Na5SrCaP3 (I-4m2)

This crystal was derived from K5Ca2P3 (I4/mmm; itself a randomly generated crystal) by replacing 50% of the Ca by Sr in an ordered pattern, then replacing K by Na.

The geometry is from PBE (VASP, 450 eV cutoff) under symmetry constraints. Single-point runs followed with the hybrid PBE0@PBE (GPAW). Values from the machine-learned potential PET-OMat-S+D3(BJ) follow a separate relaxation.

Computing times, on virtual CPUs of a shared server
Method | k-points | One run
PBE (VASP) | 6×6×6 | not given
PBE0@PBE (GPAW) | 3×3×3 | 10 min on 2 CPUs
PET-OMat-S+D3(BJ) | n/a | under 1 s on 1 CPU
One run is the wall time to compute the 10-atom cell from scratch, at fixed geometry with those k-points, plus any analysis of its bands, orbitals and charges, which differs between methods.

The formation energy's elemental references include orthorhombic P.

data_Na5SrCaP3
_symmetry_space_group_name_H-M 'I-4m2'
_symmetry_Int_Tables_number 119
_cell_length_a 4.957
_cell_length_b 4.957
_cell_length_c 21.158
_cell_angle_alpha 90
_cell_angle_beta 90
_cell_angle_gamma 90
loop_
_atom_site_label
_atom_site_fract_x
_atom_site_fract_y
_atom_site_fract_z
P1 0 0 0
P2 0 0 0.3274
Na1 0.5 0 0.0883
Na2 0 0 0.5
Na3 0 0.5 0.087
Sr1 0 0.5 0.25
Ca1 0.5 0 0.25

Band gap (eV): PBE gives 0.65, PBE0@PBE gives 1.87
Formation energy (eV/atom): PBE gives −0.547, PET-OMat-S+D3(BJ) gives −0.578
Volume per atom (Å³): PBE gives 25.99, PET-OMat-S+D3(BJ) gives 24.48
Bulk modulus (GPa): PET-OMat-S+D3(BJ) gives 29
Harmonic-mean electron mass (m_e): PBE gives 0.163
Harmonic-mean hole mass (m_e): PBE gives 0.85

In PBE the gap is indirect; the valence edge is mainly P p; the conduction edge is mainly P s and Na s.

At 0 K, PET-OMat-S+D3(BJ) finds a vibration that is very soft or unstable.